Relaxed structures from a DFT study of interstitial Pd in Pd2Si (P-62m)

They can include metastable forms and reference structures, such as a clean host or a free molecule. Learned potentials proposed many of the starting structures, and made any amorphous part.

A periodic cell (72 Pd and 36 Si atoms), relaxed in r2SCAN:
108
Lattice="0 -11.2088 0 9.7071 5.6044 0 0 0 14.0048" pbc="T T T"
Pd 0.857 -9.725 0
Si 0 -7.472 0
Pd 4.092 -7.088 0
Pd 1.522 -5.604 0
Pd 7.994 -5.604 0
Pd 4.092 -4.121 0
Si 0 -3.736 0
Si 6.471 -3.736 0
Si 3.236 -1.868 0
Pd 0.857 -1.484 0
Pd 7.328 -1.484 0
Pd 4.758 0 0
Pd 7.328 1.484 0
Si 3.236 1.868 0
Si 6.471 3.736 0
Pd 1.962 -7.81 1.751
Si 3.236 -5.604 1.751
Pd 5.783 -5.604 1.751
Pd 1.962 -3.399 1.751
Pd 8.434 -3.399 1.751
Pd 5.198 -2.206 1.751
Si 0 0 1.751
Pd 2.547 0 1.751
Si 6.471 0 1.751
Pd 9.018 0 1.751
Pd 5.198 2.206 1.751
Pd 8.434 3.399 1.751
Pd 0.857 -9.725 3.501
Si 0 -7.472 3.501
Pd 4.092 -7.088 3.501
Pd 1.522 -5.604 3.501
Pd 7.994 -5.604 3.501
Pd 4.092 -4.121 3.501
Si 0 -3.736 3.501
Si 6.471 -3.736 3.501
Si 3.236 -1.868 3.501
Pd 0.857 -1.484 3.501
Pd 7.328 -1.484 3.501
Pd 4.758 0 3.501
Pd 7.328 1.484 3.501
Si 3.236 1.868 3.501
Si 6.471 3.736 3.501
Pd 1.962 -7.81 5.252
Si 3.236 -5.604 5.252
Pd 5.783 -5.604 5.252
Pd 1.962 -3.399 5.252
Pd 8.434 -3.399 5.252
Pd 5.198 -2.206 5.252
Si 0 0 5.252
Pd 2.547 0 5.252
Si 6.471 0 5.252
Pd 9.018 0 5.252
Pd 5.198 2.206 5.252
Pd 8.434 3.399 5.252
Pd 0.857 -9.725 7.002
Si 0 -7.472 7.002
Pd 4.092 -7.088 7.002
Pd 1.522 -5.604 7.002
Pd 7.994 -5.604 7.002
Pd 4.092 -4.121 7.002
Si 0 -3.736 7.002
Si 6.471 -3.736 7.002
Si 3.236 -1.868 7.002
Pd 0.857 -1.484 7.002
Pd 7.328 -1.484 7.002
Pd 4.758 0 7.002
Pd 7.328 1.484 7.002
Si 3.236 1.868 7.002
Si 6.471 3.736 7.002
Pd 1.962 -7.81 8.753
Si 3.236 -5.604 8.753
Pd 5.783 -5.604 8.753
Pd 1.962 -3.399 8.753
Pd 8.434 -3.399 8.753
Pd 5.198 -2.206 8.753
Si 0 0 8.753
Pd 2.547 0 8.753
Si 6.471 0 8.753
Pd 9.018 0 8.753
Pd 5.198 2.206 8.753
Pd 8.434 3.399 8.753
Pd 0.857 -9.725 10.504
Si 0 -7.472 10.504
Pd 4.092 -7.088 10.504
Pd 1.522 -5.604 10.504
Pd 7.994 -5.604 10.504
Pd 4.092 -4.121 10.504
Si 0 -3.736 10.504
Si 6.471 -3.736 10.504
Si 3.236 -1.868 10.504
Pd 0.857 -1.484 10.504
Pd 7.328 -1.484 10.504
Pd 4.758 0 10.504
Pd 7.328 1.484 10.504
Si 3.236 1.868 10.504
Si 6.471 3.736 10.504
Pd 1.962 -7.81 12.254
Si 3.236 -5.604 12.254
Pd 5.783 -5.604 12.254
Pd 1.962 -3.399 12.254
Pd 8.434 -3.399 12.254
Pd 5.198 -2.206 12.254
Si 0 0 12.254
Pd 2.547 0 12.254
Si 6.471 0 12.254
Pd 9.018 0 12.254
Pd 5.198 2.206 12.254
Pd 8.434 3.399 12.254

A periodic cell (73 Pd and 36 Si atoms), relaxed in r2SCAN:
109
Lattice="0 -11.2088 0 9.7071 5.6044 0 0 0 14.0048" pbc="T T T"
Pd 1.537 -5.6 0.059
Si 0 -3.735 0.139
Pd 0.846 -1.47 0.059
Pd 7.323 1.47 0.059
Si 0 -11.088 1.748
Pd 2.083 -7.911 1.748
Pd 5.812 -6.262 1.748
Si 3.337 -5.663 1.748
Pd 6.47 -3.736 1.75
Pd 2.043 -3.399 1.748
Pd 8.986 -3.042 1.748
Pd 4.612 -1.902 1.748
Si 6.368 -0.058 1.748
Pd 8.975 -0.069 1.748
Pd 2.575 0.159 1.748
Pd 5.048 2.152 1.748
Pd 8.394 3.471 1.748
Pd 1.537 -5.6 3.437
Si -0.001 -3.735 3.357
Pd 0.846 -1.471 3.437
Pd 7.322 1.47 3.437
Pd 7.978 -5.526 3.52
Pd 4.167 -4.146 3.52
Pd 7.267 -1.534 3.52
Pd 0.91 -9.765 3.608
Si 0.023 -7.428 3.629
Pd 4.028 -7.114 3.608
Si 3.186 -1.867 3.629
Pd 4.767 0.069 3.608
Si 3.235 1.869 3.586
Si 6.495 3.695 3.629
Si 6.471 -3.735 4.15
Pd 1.917 -3.41 5.222
Pd 9.028 0.048 5.222
Pd 8.467 3.367 5.222
Pd 1.876 -7.761 5.304
Pd 5.765 -5.748 5.301
Si 3.181 -5.593 5.258
Pd 8.566 -3.34 5.3
Pd 5.081 -2.118 5.301
Si 0.017 -0.051 5.258
Pd 2.547 -0.095 5.304
Si 6.507 0.043 5.258
Pd 5.279 2.256 5.304
Pd 0.881 -9.753 7.03
Si 3.235 -9.339 7.044
Pd 4.053 -7.094 7.03
Pd 1.519 -5.568 7.025
Pd 7.991 -5.596 6.98
Pd 4.098 -4.121 6.98
Pd 0.827 -1.502 7.025
Pd 7.322 -1.487 6.98
Pd 4.77 0.037 7.03
Pd 7.358 1.47 7.026
Si 9.706 1.87 7.02
Si 0.014 -7.46 7.056
Si 6.471 -3.735 7.06
Si 3.218 -1.859 7.056
Si 6.472 3.72 7.057
Pd 1.919 -7.784 8.75
Si 3.244 -5.581 8.75
Pd 5.782 -5.61 8.75
Si 9.682 -5.606 8.75
Pd 1.994 -3.378 8.75
Pd 8.438 -3.394 8.75
Pd 5.192 -2.202 8.75
Pd 2.545 -0.046 8.75
Si 6.485 -0.018 8.751
Pd 9.018 -0.037 8.75
Pd 5.238 2.23 8.751
Pd 8.4 3.419 8.75
Si 0.014 -7.46 10.445
Si 6.471 -3.735 10.444
Si 3.218 -1.859 10.445
Si 6.472 3.72 10.444
Pd 0.88 -9.753 10.47
Si 3.235 -9.34 10.456
Pd 4.053 -7.094 10.47
Pd 1.52 -5.568 10.476
Pd 7.991 -5.597 10.52
Pd 4.099 -4.121 10.52
Pd 0.827 -1.502 10.475
Pd 7.322 -1.487 10.521
Pd 4.77 0.037 10.471
Pd 7.358 1.47 10.475
Si 9.706 1.87 10.481
Pd 1.877 -7.761 12.197
Pd 5.765 -5.747 12.2
Si 3.182 -5.592 12.242
Pd 8.565 -3.341 12.2
Pd 5.081 -2.119 12.2
Si 0.017 -0.051 12.243
Pd 2.547 -0.094 12.197
Si 6.507 0.043 12.243
Pd 5.28 2.256 12.197
Pd 1.917 -3.41 12.278
Pd 9.028 0.048 12.278
Pd 8.468 3.367 12.278
Si 6.471 -3.735 13.355
Pd 0.91 -9.765 13.892
Si 3.235 -9.34 13.914
Si 0.023 -7.429 13.872
Pd 4.028 -7.113 13.892
Si 3.186 -1.867 13.871
Pd 4.766 0.069 13.892
Si 6.496 3.695 13.872
Pd 7.978 -5.526 13.981
Pd 4.166 -4.146 13.981
Pd 7.268 -1.534 13.981

A periodic cell (73 Pd and 36 Si atoms), relaxed in r2SCAN:
109
Lattice="0 -11.2088 0 9.7071 5.6044 0 0 0 14.0048" pbc="T T T"
Pd 4.124 -7.088 0.065
Pd 8.045 -5.622 0.065
Pd 7.351 1.46 0.066
Si 6.507 3.723 0.147
Pd 1.854 -7.773 1.756
Si 3.171 -5.561 1.756
Pd 5.777 -5.55 1.756
Pd 1.419 -3.714 1.757
Pd 8.594 -3.309 1.755
Pd 5.794 -2.578 1.756
Pd 3.28 -1.883 1.756
Pd 9.081 -0.161 1.756
Si 6.508 -0.132 1.756
Si 0.137 0.046 1.756
Pd 2.611 0.64 1.756
Pd 5.191 2.119 1.756
Pd 8.552 3.386 1.756
Pd 4.123 -7.088 3.447
Pd 8.046 -5.621 3.446
Pd 7.351 1.46 3.447
Si 6.507 3.723 3.366
Pd 4.069 -4.084 3.528
Pd 0.968 -1.472 3.526
Pd 4.78 -0.092 3.527
Pd 0.829 -9.713 3.617
Si 0.036 -7.487 3.592
Pd 1.567 -5.688 3.615
Si 6.532 -3.793 3.639
Pd 7.42 -1.455 3.616
Si 3.296 1.895 3.636
Si 9.693 1.854 3.633
Si 3.271 -1.883 4.155
Pd 5.829 -5.664 5.231
Pd 5.265 2.222 5.232
Pd 8.428 3.397 5.23
Pd 2.082 -7.874 5.313
Si 3.306 -5.66 5.266
Pd 1.881 -3.5 5.307
Pd 8.386 -3.459 5.312
Pd 5.367 -2.276 5.308
Si 6.525 0.038 5.266
Pd 2.566 0.128 5.309
Pd 9.056 0.086 5.311
Si 9.691 5.579 5.266
Pd 0.855 -9.732 7.038
Pd 4.16 -7.086 7.034
Pd 1.571 -5.655 7.038
Pd 8.027 -5.653 7.032
Pd 4.123 -4.13 6.987
Pd 0.899 -1.496 6.989
Pd 7.39 -1.468 7.037
Pd 4.792 -0.021 6.99
Pd 7.334 1.49 7.033
Si 6.507 3.723 7.025
Si 0.036 -7.487 7.051
Si 0.019 -3.758 7.065
Si 6.522 -3.76 7.063
Si 3.272 -1.882 7.069
Si 3.273 1.872 7.065
Pd 2.039 -7.848 8.758
Si 3.286 -5.599 8.758
Pd 5.819 -5.579 8.758
Pd 1.993 -3.417 8.758
Pd 8.427 -3.438 8.758
Pd 5.242 -2.224 8.758
Si 0.044 -0.035 8.758
Pd 2.582 -0.007 8.758
Si 6.485 -0.012 8.758
Pd 9.054 0.034 8.758
Pd 5.201 2.174 8.758
Pd 8.501 3.366 8.758
Si 3.272 -1.882 10.447
Pd 0.855 -9.732 10.479
Si 0.036 -7.487 10.467
Pd 4.16 -7.086 10.483
Pd 1.571 -5.655 10.479
Pd 8.027 -5.654 10.485
Pd 4.123 -4.129 10.529
Si 0.019 -3.758 10.452
Si 6.522 -3.761 10.454
Pd 0.9 -1.496 10.527
Pd 7.39 -1.468 10.48
Pd 4.792 -0.021 10.527
Pd 7.334 1.49 10.483
Si 3.273 1.872 10.452
Si 6.507 3.723 10.492
Pd 2.082 -7.874 12.204
Pd 1.88 -3.5 12.21
Pd 8.386 -3.46 12.205
Pd 5.367 -2.276 12.209
Pd 2.566 0.128 12.208
Pd 9.056 0.087 12.205
Si 3.306 -5.66 12.251
Pd 5.829 -5.665 12.286
Si 6.525 0.038 12.25
Pd 5.265 2.222 12.285
Pd 8.429 3.396 12.286
Si 9.691 5.578 12.251
Si 3.271 -1.883 13.362
Pd 0.829 -9.713 13.9
Si 0.036 -7.487 13.924
Pd 1.567 -5.688 13.902
Si 6.533 -3.793 13.877
Pd 7.42 -1.455 13.901
Si 3.296 1.895 13.881
Si 9.694 1.854 13.884
Pd 4.069 -4.084 13.989
Pd 0.968 -1.472 13.991
Pd 4.78 -0.092 13.989

A periodic cell (73 Pd and 36 Si atoms), relaxed in r2SCAN:
109
Lattice="0 -11.2088 0 9.7071 5.6044 0 0 0 14.0048" pbc="T T T"
Pd 0.945 -9.825 0.069
Si 0.025 -7.478 0.069
Pd 3.99 -7.13 0.069
Pd 8.125 -5.748 0.071
Pd 1.489 -5.594 0.068
Pd 3.932 -4.178 0.071
Si 0.01 -3.752 0.068
Pd 6.482 -3.752 0.068
Si 3.229 -1.876 0.069
Pd 0.866 -1.55 0.068
Pd 7.388 -1.331 0.07
Pd 4.801 0.095 0.069
Pd 7.382 1.493 0.068
Si 3.245 1.852 0.068
Si 6.482 3.703 0.07
Pd 1.867 -7.788 1.83
Pd 5.76 -5.935 1.823
Si 3.203 -5.62 1.844
Pd 8.732 -3.285 1.823
Pd 4.952 -2.036 1.822
Si 0.031 -0.053 1.844
Pd 2.576 -0.127 1.83
Si 6.503 0.021 1.844
Pd 5.293 2.262 1.83
Pd 1.935 -3.425 1.902
Pd 9.038 0.022 1.902
Pd 8.472 3.356 1.903
Si 6.481 -3.752 2.496
Si 0.034 -7.456 3.539
Si 3.206 -1.879 3.539
Si 6.497 3.683 3.539
Pd 0.953 -9.818 3.573
Pd 3.993 -7.14 3.573
Pd 1.539 -5.58 3.641
Pd 7.935 -5.465 3.562
Pd 4.271 -4.155 3.562
Pd 7.237 -1.637 3.562
Pd 0.828 -1.514 3.641
Pd 4.791 0.097 3.573
Pd 7.369 1.442 3.641
Si 3.246 1.852 3.584
Si 0.01 -3.752 3.651
Pd 1.883 -7.809 5.338
Pd 5.777 -5.966 5.301
Si 3.265 -5.612 5.34
Pd 8.751 -3.254 5.301
Pd 4.915 -2.036 5.301
Pd 2.586 -0.102 5.338
Si 6.478 -0.036 5.34
Pd 5.267 2.258 5.338
Si 9.701 5.601 5.34
Pd 2.125 -3.386 5.352
Pd 8.976 -0.162 5.352
Pd 8.342 3.501 5.352
Si 6.481 -3.752 5.554
Pd 0.938 -9.816 7.072
Si 0.036 -7.469 7.071
Pd 4.001 -7.129 7.072
Pd 1.531 -5.563 7.071
Pd 7.878 -5.385 7.072
Pd 4.369 -4.145 7.072
Si 0.01 -3.752 7.073
Si 3.216 -1.871 7.072
Pd 7.197 -1.726 7.071
Pd 0.817 -1.529 7.072
Pd 4.797 0.084 7.072
Pd 7.387 1.44 7.071
Si 3.245 1.852 7.071
Si 6.485 3.688 7.071
Si 6.481 -3.752 8.595
Pd 1.882 -7.808 8.806
Pd 5.778 -5.967 8.841
Si 3.264 -5.613 8.803
Pd 2.125 -3.386 8.792
Pd 8.751 -3.254 8.841
Pd 4.915 -2.035 8.842
Pd 8.977 -0.163 8.791
Pd 2.586 -0.102 8.806
Si 6.478 -0.036 8.803
Pd 5.268 2.259 8.806
Pd 8.342 3.501 8.791
Si 9.701 5.601 8.803
Pd 1.539 -5.579 10.504
Si 0.01 -3.752 10.495
Pd 0.827 -1.514 10.504
Pd 7.37 1.442 10.503
Pd 0.952 -9.817 10.57
Si 0.034 -7.456 10.604
Pd 3.993 -7.14 10.57
Pd 7.935 -5.463 10.58
Pd 4.272 -4.155 10.58
Si 3.205 -1.879 10.604
Pd 7.237 -1.637 10.58
Pd 4.791 0.097 10.57
Si 3.245 1.853 10.559
Si 6.497 3.683 10.603
Si 6.481 -3.752 11.647
Pd 1.939 -3.424 12.24
Pd 9.037 0.019 12.24
Pd 8.468 3.359 12.24
Pd 1.868 -7.789 12.313
Pd 5.761 -5.935 12.32
Si 3.205 -5.62 12.299
Pd 8.732 -3.284 12.32
Pd 4.951 -2.037 12.32
Si 0.03 -0.052 12.299
Pd 2.576 -0.125 12.313
Si 6.502 0.02 12.299
Pd 5.293 2.262 12.313
